Relaxed structures: amorphous Sb43Se57

A learned potential made each cell by melting and quenching, and DFT then relaxed it at 0 K.

A cell of the glass, with its volume free (Sb42Se56), relaxed in r2SCAN+rVV10:
98
Lattice="14.5157 0 0 0 14.5157 0 0 0 14.5157" pbc="T T T"
Se 1.54 9.173 0.137
Se 3.803 3.681 0.173
Se 10.867 4.528 0.243
Se 5.958 6.606 0.371
Sb 6.944 1.531 0.489
Sb 13.153 12.961 0.739
Sb 1.451 2.958 0.925
Sb 10.784 9.42 0.871
Sb 5.723 9.094 1.308
Sb 3.025 13.801 1.386
Sb 12.473 6.069 1.654
Se 9.995 1.437 1.97
Se 6.777 13.838 1.986
Sb 4.422 5.336 2.118
Sb 12.518 0.831 2.308
Se 12.372 11.013 2.273
Se 0.611 13.422 2.407
Sb 1.601 10.305 2.567
Se 3.891 11.596 2.601
Sb 9.279 13.132 2.619
Sb 8.082 5.721 2.685
Se 10.724 7.724 2.871
Se 8.436 10.565 2.905
Se 6.284 3.842 3.184
Se 3.455 1.038 3.295
Se 1.565 4.521 3.424
Se 2.759 8.212 3.71
Se 6.502 7.4 4.013
Sb 0.392 7.039 4.07
Se 12.547 3.989 4.312
Sb 0.239 2.587 4.637
Sb 12.201 13.601 4.743
Sb 5.118 14.212 4.843
Se 14.026 9.591 5.034
Se 9.271 5.276 5.057
Sb 8.805 9.355 5.221
Se 9.655 13.851 5.152
Sb 4.943 9.953 5.476
Se 6.924 1.389 5.61
Sb 10.958 2.723 5.947
Sb 6.874 5.699 6.04
Se 3.639 3.764 6.31
Se 12.791 0.896 6.53
Se 10.711 10.597 6.5
Se 0.61 6.469 6.589
Se 7.107 10.906 6.553
Se 3.407 11.709 6.671
Sb 12.052 8.436 7.048
Sb 1.139 9.079 6.982
Sb 4.79 1.413 7.118
Se 4.497 7.878 7.107
Sb 1.223 3.32 7.31
Se 1.637 0.731 7.603
Se 8.212 7.214 7.753
Se 11.852 4.241 7.888
Se 13.717 9.653 8.602
Se 6.877 3.764 8.695
Sb 6.306 8.624 8.848
Sb 4.445 4.888 8.872
Sb 3.994 11.488 9.231
Se 10.673 12.21 9.326
Sb 8.237 13.208 9.348
Se 11.168 7.374 9.505
Se 1.556 12.37 9.648
Se 4.816 13.938 9.584
Sb 11.658 2.376 9.67
Sb 2.395 0.501 10.067
Se 1.376 5.7 10.173
Se 3.517 3.131 10.553
Sb 7.89 5.432 10.602
Se 5.583 6.908 10.734
Se 13.87 3.099 10.817
Se 2.011 9.154 10.757
Se 8.747 0.681 10.888
Sb 10.092 9.172 10.944
Se 13.66 13.976 10.92
Se 7.178 11.462 10.965
Sb 6.14 2.006 11.073
Sb 14.471 7.604 11.211
Se 10.135 3.605 11.429
Sb 11.403 12.875 11.71
Sb 1.26 11.258 12.085
Se 12.148 10.374 12.228
Sb 11.499 5.652 12.499
Se 6.825 4.015 12.598
Sb 13.633 1.337 12.733
Sb 1.913 6.09 12.715
Se 9.436 7.266 12.733
Se 3.708 11.75 12.955
Se 5.371 0.535 13.193
Se 1.622 1.13 13.317
Sb 6.782 12.224 13.465
Sb 3.929 9.172 13.585
Se 7.295 9.659 13.808
Sb 9.576 0.883 13.851
Se 0.096 4.729 14.034
Se 9.32 12.763 14.022
Se 12.794 7.929 14.412

A cell of the glass, with its volume free (Sb44Se58), relaxed in r2SCAN+rVV10:
102
Lattice="14.584 0 0 0 14.584 0 0 0 14.584" pbc="T T T"
Se 2.404 5.653 0.29
Sb 12.223 4.979 0.385
Sb 9.18 2.37 0.641
Se 4.313 12.431 0.583
Se 8.452 6.975 0.768
Sb 13.377 12.88 0.779
Sb 4.691 4.752 1.165
Sb 8.108 9.635 1.22
Se 0.965 14.269 1.256
Sb 5.807 0.717 1.37
Se 13.668 6.865 1.442
Se 0.89 10.377 1.53
Se 13.848 3.122 1.646
Se 10.671 9.945 1.552
Se 11.69 14.502 1.917
Se 7.272 2.775 2.389
Sb 1.141 4.78 2.409
Sb 2.393 12.376 2.369
Se 7.469 12.626 2.813
Se 2.917 2.754 2.942
Se 10.802 5.015 3.117
Sb 8.257 5.993 3.346
Se 4.897 10.042 3.281
Se 4.839 6.175 3.41
Sb 12.169 12.36 3.361
Sb 12.07 7.272 3.63
Sb 8.889 0.005 3.904
Se 8.773 8.429 4.067
Sb 5.344 12.453 4.382
Sb 2.809 8.937 4.472
Sb 4.382 3.922 4.791
Se 14.191 6.511 4.948
Se 13.957 13.493 4.927
Se 11.648 1.975 5.119
Sb 0.885 2.079 5.344
Se 7.069 0.913 5.479
Se 2.473 11.158 5.741
Sb 6.745 8.252 5.783
Se 12.897 9.975 5.799
Se 9.862 12.952 5.758
Se 3.086 0.774 5.87
Sb 1.959 4.7 6.272
Se 7.341 5.79 6.344
Se 11.019 6.503 6.361
Se 3.632 7.682 6.661
Se 6.233 11.709 6.653
Sb 12.177 14.511 6.67
Sb 10.41 3.213 7.065
Sb 0.103 11.418 7.066
Sb 13.217 7.655 7.172
Sb 7.867 13.912 7.425
Se 14.502 1.358 7.723
Se 8.038 9.183 7.853
Sb 10.633 10.72 8.131
Sb 3.371 9.689 8.333
Sb 2.656 0.952 8.437
Se 3.344 3.961 8.376
Sb 9.29 6.903 8.356
Se 9.905 1.136 8.581
Se 5.509 0.585 8.704
Se 14.214 5.159 8.735
Se 0.823 9.363 8.756
Se 12.619 12.258 9.05
Sb 12.462 3.258 9.167
Se 2.398 12.984 9.331
Se 7.575 3.757 9.401
Se 11.236 8.53 9.475
Sb 4.972 12.779 9.557
Sb 5.789 5.677 9.669
Se 8.833 11.819 9.748
Sb 1.789 4.656 10.439
Se 3.744 8.016 10.42
Se 10.798 4.885 10.517
Sb 12.267 0.12 10.817
Se 7.534 7.22 10.994
Se 1.227 2.225 11.066
Sb 12.687 6.474 11.199
Sb 14.261 11.193 11.177
Sb 5.899 9.233 11.299
Sb 9.542 13.73 11.354
Sb 7.868 2.27 11.506
Sb 4.972 1.858 11.604
Se 4.561 4.674 11.78
Se 5.446 13.614 12.093
Se 11.711 10.617 12.198
Se 2.512 11.158 12.222
Se 14.208 13.609 12.266
Se 0.208 8.527 12.561
Se 11.812 1.799 12.88
Se 14.144 4.896 13.02
Sb 3.032 13.595 13.216
Se 11.126 7.183 13.251
Sb 14.353 2.28 13.385
Se 8.347 4.052 13.378
Se 8.212 10.701 13.363
Sb 10.241 12.238 13.719
Sb 6.327 6.276 13.812
Se 5.398 8.774 13.84
Sb 2.213 9.279 14.082
Se 4.243 1.891 14.169
Sb 12.597 9.121 14.248
Se 7.879 0.262 14.363

A cell of the glass, with its volume free (Sb42Se56), relaxed in r2SCAN+rVV10:
98
Lattice="14.3487 0 0 0 14.3487 0 0 0 14.3487" pbc="T T T"
Se 7.97 1.121 0.179
Sb 1.87 1.173 0.247
Se 5.367 2.915 0.201
Sb 8.33 8.695 0.236
Se 5.765 8.351 0.383
Sb 10.62 2.027 0.83
Se 2.531 10.849 1.427
Sb 5.53 11.319 1.381
Se 13.185 2.961 1.476
Sb 2.686 8.108 1.478
Se 8.309 11.853 1.49
Sb 12.055 8.84 1.553
Se 2.64 5.078 1.83
Se 14.34 7.43 1.827
Sb 11.824 12.44 1.841
Sb 7.167 5.711 1.987
Se 14.186 13.414 2.197
Se 4.993 13.785 2.429
Se 9.017 4.043 2.547
Sb 7.743 14.235 2.616
Se 8.489 7.908 2.744
Se 2.17 1.423 2.797
Se 10.577 0.664 3.26
Sb 13.865 1.405 3.366
Sb 4.319 3.416 3.37
Sb 11.61 5.772 3.695
Se 12.19 10.274 3.661
Sb 5.581 9.687 3.844
Sb 1.792 10.844 4.005
Se 5.535 5.768 4.26
Se 2.527 8.425 4.405
Se 6.812 2.225 4.462
Sb 14.022 7.395 4.525
Se 0.932 5.107 4.551
Sb 8.144 10.725 4.555
Sb 9.831 2.566 4.968
Se 4.185 11.598 5.015
Se 12.167 3.762 5.249
Se 9.953 6.761 5.466
Se 7.787 13.158 5.502
Sb 5.526 0.362 5.798
Se 3.365 2.797 5.779
Sb 12.19 13.314 5.782
Sb 7.159 4.718 6.113
Se 0.084 14.257 6.78
Se 10.665 0.769 6.897
Sb 1.41 4.807 7.042
Sb 8.856 9.224 7.022
Se 3.636 6.296 7.122
Se 1.237 10.422 7.158
Se 7.03 7.297 7.519
Se 11.923 11.354 7.543
Sb 11.275 5.898 7.626
Sb 3.746 10.85 7.739
Sb 4.948 3.801 7.92
Se 0.138 6.988 7.934
Se 6.649 1.398 7.993
Se 3.828 13.394 7.96
Sb 13.184 1.686 8.324
Se 9.368 4.286 8.535
Se 7.567 10.981 8.538
Sb 14.138 11.865 8.848
Sb 2.418 7.557 9.114
Se 10.63 7.813 9.229
Sb 9.934 13.418 9.417
Sb 8.328 6.351 9.761
Sb 5.903 13.911 9.846
Se 1.001 2.059 9.871
Se 13.099 4.621 10.048
Se 12.235 0.142 10.208
Sb 1.956 14.015 10.331
Se 6.3 4.417 10.37
Se 2.495 5.319 10.502
Se 13.619 9.891 10.499
Se 5.326 8.121 10.634
Se 2.997 11.141 10.685
Sb 8.295 10.08 10.883
Se 8.455 0.633 11.039
Se 4.131 1.032 11.179
Se 10.445 11.57 11.231
Sb 14.04 6.618 11.545
Sb 4.669 5.868 11.885
Sb 13.126 2.974 12.083
Se 6.577 11.544 12.138
Sb 0.898 10.784 12.335
Sb 4.422 9.676 12.536
Se 0.512 13.36 12.452
Se 10.558 3.59 12.6
Se 11.803 7.616 12.602
Se 2.347 7.833 13.138
Sb 8.949 13.37 13.211
Se 14.158 4.916 13.548
Se 8.529 6.26 13.608
Se 11.486 14.216 13.831
Sb 2.976 3.852 13.943
Sb 11.092 5.662 14.137
Sb 4.709 0.415 14.203
Se 12.487 10.776 14.262

A cell of the glass, with its volume free (Sb44Se58), relaxed in r2SCAN+rVV10:
102
Lattice="14.6113 0 0 0 14.6113 0 0 0 14.6113" pbc="T T T"
Sb 14.268 0.902 0.028
Se 2.604 6.449 0.568
Se 11.371 10.345 0.657
Sb 14.084 10.335 1.059
Se 10.874 1.162 1.202
Sb 14.451 6.463 1.156
Se 2.759 10.592 1.241
Sb 9.451 12.795 1.346
Se 7.313 14.409 1.262
Se 11.538 6.392 1.539
Sb 4.181 8.349 1.622
Sb 8.468 2.065 1.823
Se 6.522 6.1 1.783
Sb 9.929 8.507 1.75
Sb 5.364 3.645 1.943
Se 4.167 0.834 1.97
Se 7.846 10.902 2.446
Sb 2.6 4.506 2.504
Sb 12.333 2.883 2.565
Se 14.387 8.444 2.856
Sb 1.789 0.45 2.999
Se 14.224 12.119 2.989
Sb 5.271 12.48 3.27
Sb 1.976 10.724 3.807
Se 13.428 1.1 4.132
Se 10.526 3.644 4.252
Se 10.812 8.877 4.336
Se 3.477 6.065 4.356
Se 10.692 12.748 4.417
Sb 9.099 1.442 4.549
Se 14.12 5.045 4.49
Se 4.701 10.274 4.531
Se 2.887 13.198 4.535
Se 2.417 2.258 4.817
Se 7.12 8.018 4.858
Sb 8.959 10.815 4.881
Se 7.027 2.934 5.137
Sb 9.281 6.761 5.102
Se 6.859 13.496 5.169
Sb 12.719 11.37 5.436
Sb 1.259 6.588 5.741
Sb 0.034 2.814 5.789
Sb 5.655 0.961 6.242
Sb 0.112 13.037 6.705
Se 13.064 7.909 6.795
Se 1.039 10.613 6.794
Se 11.176 0.901 7.035
Se 3.789 8.169 7.329
Se 1.944 4.741 7.487
Sb 4.066 10.759 7.495
Sb 6.392 7.805 7.573
Se 10.98 11.273 7.606
Se 6.739 10.387 7.702
Se 9.417 6.735 7.796
Se 5.581 4.503 7.945
Sb 9.499 13.717 7.913
Sb 12.014 5.91 8.072
Sb 8.012 3.502 8.206
Se 7.098 0.988 8.404
Se 3.232 13.83 8.355
Sb 3.285 1.784 8.746
Sb 14.104 8.914 9.022
Se 13.906 13.08 9.148
Sb 12.199 1.092 9.456
Se 0.779 1.773 9.476
Sb 0.179 4.349 9.476
Sb 12.268 11.102 9.856
Se 10.995 3.331 10.262
Se 12.42 7.149 10.299
Se 3.664 10.545 10.258
Se 7.121 12.923 10.307
Se 10.264 14.146 10.341
Sb 2.19 7.394 10.402
Se 6.387 7.396 10.535
Se 9.395 9.819 10.528
Sb 5.322 4.548 10.563
Sb 9.009 7.297 10.715
Sb 6.787 10.323 10.718
Se 7.82 3.841 10.792
Sb 3.822 13.072 10.869
Se 4.535 1.871 10.984
Se 1.644 5.069 11.44
Sb 0.945 13.175 11.781
Se 0.014 10.782 12.047
Se 12.887 0.35 12.499
Sb 7.191 13.98 12.738
Sb 10.969 2.259 12.754
Sb 1.655 8.809 12.829
Se 9.183 12.372 13.369
Se 12.799 3.903 13.581
Sb 11.062 5.916 13.572
Se 13.938 7.806 13.602
Se 8.726 8.007 13.593
Se 4.946 8.472 13.719
Sb 6.875 10.311 13.731
Se 5.214 12.522 13.651
Sb 6.924 6.106 13.837
Sb 3.577 1.157 13.95
Se 5.07 3.378 13.997
Se 1.471 2.687 14.088
Se 9.072 4.369 14.067
Se 1.367 13.531 14.396

A cell of the glass, with its volume free (Sb42Se56), relaxed in r2SCAN+rVV10:
98
Lattice="14.3885 0 0 0 14.3885 0 0 0 14.3885" pbc="T T T"
Se 4.362 12.72 0.078
Sb 12.066 6.252 0.266
Sb 3.167 8.477 0.299
Se 13.065 12.78 0.263
Sb 11.285 0.848 0.484
Se 1.64 10.596 0.514
Se 3.819 1.918 0.569
Sb 10.782 9.936 0.864
Se 9.892 3.099 1.132
Sb 0.82 14.008 1.15
Sb 8.67 12.059 1.494
Se 4.672 5.776 1.601
Se 5.219 9.379 1.674
Sb 14.245 9.138 1.769
Sb 5.818 3.394 2.019
Se 14.142 1.893 2.065
Sb 6.875 7.076 2.141
Se 6.854 0.433 2.387
Sb 1.085 5.011 2.461
Se 1.932 7.651 2.561
Se 13.002 5.735 2.661
Se 10.325 8.136 2.82
Se 10.921 14.314 2.934
Se 3.25 13.716 3.403
Sb 9.287 2.212 3.469
Se 7.794 4.782 3.597
Se 14.083 12.767 3.814
Sb 8.685 9.735 4.04
Se 4.317 3.013 4.143
Sb 13.175 0.797 4.255
Se 6.553 12.024 4.376
Sb 5.366 0.077 4.708
Se 3.194 10.185 4.854
Se 11.145 3.253 4.978
Se 14.119 9.113 5.34
Se 10.569 10.889 5.328
Sb 4.856 6.815 5.38
Sb 1.823 13.125 5.467
Se 2.311 6.107 5.638
Sb 6.137 4.186 5.726
Sb 9.193 13.08 5.761
Sb 9.697 6.546 5.913
Se 7.706 8.197 6.007
Se 1.348 1.353 6.084
Sb 5.278 10.853 6.348
Sb 13.197 6.954 6.467
Se 7.721 1.329 6.578
Sb 1.968 8.617 6.602
Se 11.469 14.094 7.114
Se 4.347 13.074 7.231
Sb 10.366 2.356 7.364
Se 11.07 8.061 7.453
Se 8.829 4.799 7.707
Se 12.91 3.47 7.856
Se 4.776 7.488 7.919
Se 8.26 12.106 7.996
Sb 14.276 1.284 8.346
Sb 0.895 11.333 8.349
Se 5.018 3.76 8.472
Sb 3.079 5.587 8.709
Se 0.011 7.151 8.715
Sb 7.13 14.384 8.747
Sb 3.63 1.511 8.863
Se 12.768 10.951 8.978
Se 1.563 2.796 9.73
Sb 10.761 13.389 9.686
Sb 12.064 5.521 9.757
Se 1.568 13.432 9.766
Se 2.118 9.785 10.017
Se 9.102 0.981 10.172
Sb 5.494 11.002 10.238
Sb 8.099 4.317 10.322
Se 7.365 6.829 10.516
Se 12.403 0.55 11.078
Sb 9.362 9.411 11.1
Se 4.782 0.965 11.166
Se 3.398 6.025 11.301
Sb 13.125 9.769 11.333
Se 14.083 5.229 11.358
Se 11.417 7.724 11.428
Se 10.364 4.274 11.536
Sb 3.052 11.724 11.56
Se 7.36 12.143 11.577
Se 4.592 9.399 12.148
Sb 14.026 13.168 12.082
Se 11.063 11.156 12.25
Sb 3.836 3.04 12.47
Sb 5.71 6.455 12.527
Se 6.318 3.883 12.88
Se 1.163 0.606 13.051
Sb 13.347 3.922 13.48
Sb 8.57 8.86 13.815
Se 13.98 7.868 13.918
Se 9.315 13.702 13.972
Sb 6.389 10.966 14.056
Sb 5.884 0.346 14.329
Se 1.34 4.636 14.307
Se 8.294 6.345 14.38

A cell of the glass, with its volume free (Sb44Se58), relaxed in r2SCAN+rVV10:
102
Lattice="14.5559 0 0 0 14.5559 0 0 0 14.5559" pbc="T T T"
Sb 13.589 4.723 0.044
Se 3.269 1.309 0.066
Se 3.704 11.942 0.288
Sb 6.354 12.418 0.342
Se 9.293 13.02 0.43
Se 9.397 8.35 0.51
Sb 9.956 2.666 0.828
Se 5.011 4.693 0.849
Sb 12.544 9.291 0.921
Sb 11.883 13.132 0.879
Se 0.639 9.677 0.98
Sb 2.411 3.529 1.092
Se 10.896 5.068 1.239
Se 14.305 2.288 1.297
Sb 0.661 7.127 1.673
Se 0.327 13.399 2.122
Sb 3.055 13.675 2.233
Se 7.939 2.807 2.398
Se 7.368 10.276 2.417
Se 11.898 11.189 2.721
Se 5.963 13.866 2.713
Se 12.977 7.544 2.904
Sb 8.691 0.341 3.247
Se 4.098 8.468 3.202
Se 7.41 6.408 3.447
Sb 0.117 11.269 3.559
Se 11.307 1.017 3.733
Se 2.57 1.888 3.802
Sb 14.443 1.873 3.924
Sb 8.835 8.505 3.858
Sb 2.31 6.786 4.082
Se 2.948 11.705 4.181
Se 14.014 4.402 4.384
Sb 6.483 11.721 4.433
Se 5.409 3.787 4.565
Se 9.048 12.336 4.887
Sb 5.495 7.392 5.14
Sb 9.673 3.919 5.334
Se 0.706 8.222 5.543
Se 7.923 1.314 5.55
Se 13.877 12.554 5.788
Se 7.311 9.218 5.887
Se 4.71 0.086 5.971
Se 10.603 6.427 5.972
Sb 3.656 2.634 6.098
Sb 2.311 13.361 6.121
Sb 11.709 0.581 6.3
Sb 7.037 4.829 6.374
Sb 13.081 10.288 6.874
Sb 9.082 13.969 6.932
Se 0.434 1.884 7.035
Sb 14.139 4.373 7.018
Se 10.92 2.882 7.361
Se 2.102 5.12 7.417
Se 4.076 8.875 7.426
Sb 1.761 7.701 7.902
Se 10.888 11.323 7.943
Se 5.94 11.747 7.967
Se 6.076 3.107 8.156
Sb 3.345 11.437 8.218
Sb 5.919 14.328 8.336
Sb 10.566 6.543 8.555
Se 13.053 7.441 8.676
Se 7.337 6.847 8.926
Se 0.049 10.753 8.915
Sb 8.977 8.936 8.959
Sb 0.218 0.113 9.098
Se 12.136 0.217 9.423
Se 3.471 14.299 9.389
Se 8.504 1.298 10.078
Se 3.914 6.074 10.087
Sb 11.835 12.294 10.202
Sb 5.574 7.95 10.432
Sb 7.28 3.572 10.475
Se 13.772 3.789 10.495
Sb 13.429 9.015 10.724
Sb 1.192 2.189 10.953
Se 9.272 12.497 10.959
Se 4.029 10.925 11.22
Se 1.173 7.924 11.325
Se 10.16 8.714 11.278
Se 0.735 12.905 11.638
Se 5.122 2.862 11.857
Sb 3.379 13.331 11.887
Sb 12.093 3.403 12.39
Sb 8.935 0.283 12.466
Se 6.794 6.589 12.48
Sb 4.181 5.516 12.774
Sb 2.16 9.832 12.82
Se 6.383 14.217 12.84
Se 12.36 0.912 12.937
Se 6.869 10.32 12.923
Se 12.743 7.05 13.143
Sb 9.604 10.753 13.144
Sb 0.401 0.515 13.258
Se 8.418 3.23 13.348
Se 1.512 4.419 13.299
Se 12.503 11.631 13.42
Sb 10.236 6.423 13.504
Se 3.683 8.046 13.988
Sb 5.974 2.408 14.432
Sb 6.556 8.282 14.534
